Relaxed structures from a DFT study of these cases:
- In in place of one Ti atom 1.0 Å below the Si-terminated C54-TiSi2(111) surface; axes a < b < c
- In in place of one Ti atom 4.7 Å below the Si-terminated C54-TiSi2(111) surface; axes a < b < c

They can include metastable forms, forms that only their symmetry keeps from distorting, and reference structures, such as a clean host or a free molecule. Many lattices were held, and may come from another functional. Learned potentials proposed many of the starting structures, and made any amorphous part.

A slab (1 In, 36 Si and 17 Ti atoms), relaxed in rev-vdW-DF2 with the first 15 atoms held:
54
Lattice="7.6399 0 0 -3.5942 8.9087 0 0 0 24.4" pbc="T T F"
Si 1.923 2.756 5.5
Si -1.822 5.725 5.5
Si 2.073 8.695 5.5
Si 4.988 2.775 6.434
Si 1.243 5.744 6.434
Si -2.502 8.714 6.434
Ti 3.425 0.784 6.756
Ti -0.319 3.754 6.756
Ti 3.576 6.724 6.756
Ti 6.49 0.804 7.689
Ti 2.746 3.773 7.689
Ti -0.999 6.743 7.689
Si 1.183 1.783 8.011
Si 5.079 4.752 8.011
Si 1.334 7.722 8.011
Si 4.263 1.828 8.928
Si 0.518 4.796 8.923
Si 4.407 7.779 8.929
Si -1.097 2.856 9.212
Si 2.794 5.83 9.211
Si -0.947 8.807 9.212
Si 1.947 2.843 10.144
Si -1.796 5.822 10.135
Si 2.105 8.797 10.143
Ti 0.397 0.861 10.536
Ti 4.282 3.843 10.49
Ti 0.54 6.804 10.497
Ti 3.436 0.899 11.434
Ti -0.309 3.873 11.416
Ti 3.584 6.863 11.416
Si 5.785 1.823 11.712
Si 2.036 4.815 11.7
Si -1.722 7.783 11.685
Si 5.147 4.894 12.694
Si 1.414 7.874 12.692
Si 1.25 1.93 12.75
Si 3.526 2.983 12.937
Si -0.229 5.92 12.985
Si 3.735 8.889 13.121
Si -1.101 2.999 13.689
Si 2.821 5.949 13.693
Si -0.916 8.811 13.745
Ti 4.959 0.986 14.33
Ti 1.252 3.991 14.335
Ti -2.474 6.867 14.382
Ti 4.394 3.969 15.117
Ti 0.681 6.969 15.118
Si 2.654 2.069 15.277
Si 3.078 8.203 15.432
Si -0.929 5.087 15.547
Si -0.972 2.736 16.001
Si 2.882 5.842 16.039
Si -0.733 8.799 16.135
In 0.439 0.706 17.409

A slab (1 In, 36 Si and 17 Ti atoms), relaxed in rev-vdW-DF2 with the first 15 atoms held:
54
Lattice="7.6399 0 0 -3.5942 8.9087 0 0 0 24.4" pbc="T T F"
Si 1.923 2.756 5.5
Si -1.822 5.725 5.5
Si 2.073 8.695 5.5
Si 4.988 2.775 6.434
Si 1.243 5.744 6.434
Si -2.502 8.714 6.434
Ti 3.425 0.784 6.756
Ti -0.319 3.754 6.756
Ti 3.576 6.724 6.756
Ti 6.49 0.804 7.689
Ti 2.746 3.773 7.689
Ti -0.999 6.743 7.689
Si 1.183 1.783 8.011
Si 5.079 4.752 8.011
Si 1.334 7.722 8.011
Si 4.26 1.823 8.93
Si 0.512 4.788 8.923
Si 4.408 7.774 8.931
Si -1.102 2.854 9.212
Si 2.786 5.835 9.197
Si -0.95 8.801 9.225
Si -1.801 5.836 10.149
Si 1.947 2.839 10.151
Si 2.099 8.807 10.151
Ti 0.399 0.854 10.542
Ti 4.273 3.841 10.482
Ti 0.535 6.8 10.486
Ti -0.318 3.881 11.408
Ti 3.584 6.848 11.405
Ti 3.448 0.886 11.455
Si 5.804 1.847 11.741
Si 2.02 4.819 11.674
Si -1.706 7.788 11.754
Si 1.223 1.967 12.688
Si 5.139 4.874 12.659
Si 1.394 7.853 12.678
Si 3.519 2.941 12.97
Si -0.239 5.92 12.975
Si 3.709 8.872 13.059
Si 2.821 5.921 13.674
Si -1.088 3.025 13.829
Si -0.898 8.825 13.954
Ti 5.005 0.98 14.234
Ti 1.289 3.983 14.304
Ti -2.492 6.85 14.335
Ti 4.357 3.999 15.122
Ti 0.676 6.955 15.13
Si 2.666 2.056 15.423
Si -0.915 4.987 15.414
Si 3.115 8.26 15.362
Si 2.948 5.956 16.023
In -0.207 1.991 16.292
Si 3.547 0.083 16.466
Si 4.646 2.137 16.848

A slab (1 In, 36 Si and 17 Ti atoms), relaxed in rev-vdW-DF2 with the first 15 atoms held:
54
Lattice="7.6399 0 0 -3.5942 8.9087 0 0 0 24.4" pbc="T T F"
Si 1.923 2.756 5.5
Si -1.822 5.725 5.5
Si 2.073 8.695 5.5
Si 4.988 2.775 6.434
Si 1.243 5.744 6.434
Si -2.502 8.714 6.434
Ti 3.425 0.784 6.756
Ti -0.319 3.754 6.756
Ti 3.576 6.724 6.756
Ti 6.49 0.804 7.689
Ti 2.746 3.773 7.689
Ti -0.999 6.743 7.689
Si 1.183 1.783 8.011
Si 5.079 4.752 8.011
Si 1.334 7.722 8.011
Si 4.256 1.832 8.928
Si 0.509 4.798 8.936
Si 4.415 7.763 8.928
Si -1.103 2.86 9.219
Si 2.789 5.829 9.215
Si -0.949 8.789 9.212
Si 1.947 2.861 10.134
Si -1.8 5.837 10.149
Si 2.101 8.788 10.135
Ti 0.4 0.863 10.508
Ti 4.287 3.837 10.513
Ti 0.547 6.806 10.525
Ti 3.437 0.904 11.396
Ti -0.319 3.866 11.441
Ti 3.57 6.868 11.416
Si 5.787 1.832 11.67
Si 2.044 4.795 11.735
Si -1.718 7.784 11.762
Si 1.273 1.931 12.708
Si 5.167 4.861 12.721
Si 1.377 7.96 12.777
Si 7.312 0.009 12.969
Si 3.533 2.958 12.985
Si -0.213 5.915 12.986
Si 2.842 5.925 13.727
Si -1.116 2.824 13.791
Si -0.775 8.889 13.767
Ti 1.278 3.946 14.348
Ti -2.473 6.899 14.321
Ti 0.525 1.027 15.141
Ti 4.44 3.955 15.168
Ti 0.66 6.983 15.151
Si 2.854 2.024 15.425
Si 2.928 8.05 15.351
Si -0.939 5.147 15.471
Si 2.793 5.678 16.077
Si -1.138 8.554 16.112
Si -0.837 2.925 16.156
In 4.996 0.904 17.218

A slab (1 In, 36 Si and 17 Ti atoms), relaxed in rev-vdW-DF2 with the first 15 atoms held:
54
Lattice="7.6399 0 0 -3.5942 8.9087 0 0 0 24.4" pbc="T T F"
Si 1.923 2.756 5.5
Si -1.822 5.725 5.5
Si 2.073 8.695 5.5
Si 4.988 2.775 6.434
Si 1.243 5.744 6.434
Si -2.502 8.714 6.434
Ti 3.425 0.784 6.756
Ti -0.319 3.754 6.756
Ti 3.576 6.724 6.756
Ti 6.49 0.804 7.689
Ti 2.746 3.773 7.689
Ti -0.999 6.743 7.689
Si 1.183 1.783 8.011
Si 5.079 4.752 8.011
Si 1.334 7.722 8.011
Si 4.341 1.94 8.786
Si 0.515 4.839 8.926
Si 4.424 7.726 8.951
Si -1.042 8.819 9.04
Si -1.057 2.856 9.25
Si 2.817 5.811 9.24
Si 1.843 3.025 10.074
Si -1.792 5.837 10.146
Si 2.257 8.708 10.092
Ti 0.43 0.88 10.531
Ti 4.307 3.808 10.564
Ti 0.577 6.823 10.575
In 3.453 0.923 11.338
Ti -0.269 3.934 11.444
Ti 3.636 6.831 11.45
Si 2.094 4.801 11.794
Si 5.982 1.834 11.852
Si -1.667 7.624 11.88
Si 1.134 1.996 12.779
Si 5.234 4.903 12.763
Si 1.553 7.754 12.849
Si 3.751 8.86 13.022
Si 3.553 3.104 13.071
Si -0.14 5.922 13.075
Si -0.987 3.07 13.826
Si 2.96 5.919 13.824
Si -0.758 8.874 13.991
Ti 5.183 0.995 14.433
Ti -2.345 6.927 14.412
Ti 1.4 3.935 14.458
Ti 0.599 1.007 15.166
Ti 4.507 3.997 15.211
Ti 0.737 6.983 15.231
Si 2.937 2.022 15.495
Si -0.83 5.092 15.606
Si 3.073 8.025 15.56
Si -0.956 2.739 16.165
Si 2.882 5.698 16.185
Si -0.937 8.607 16.354
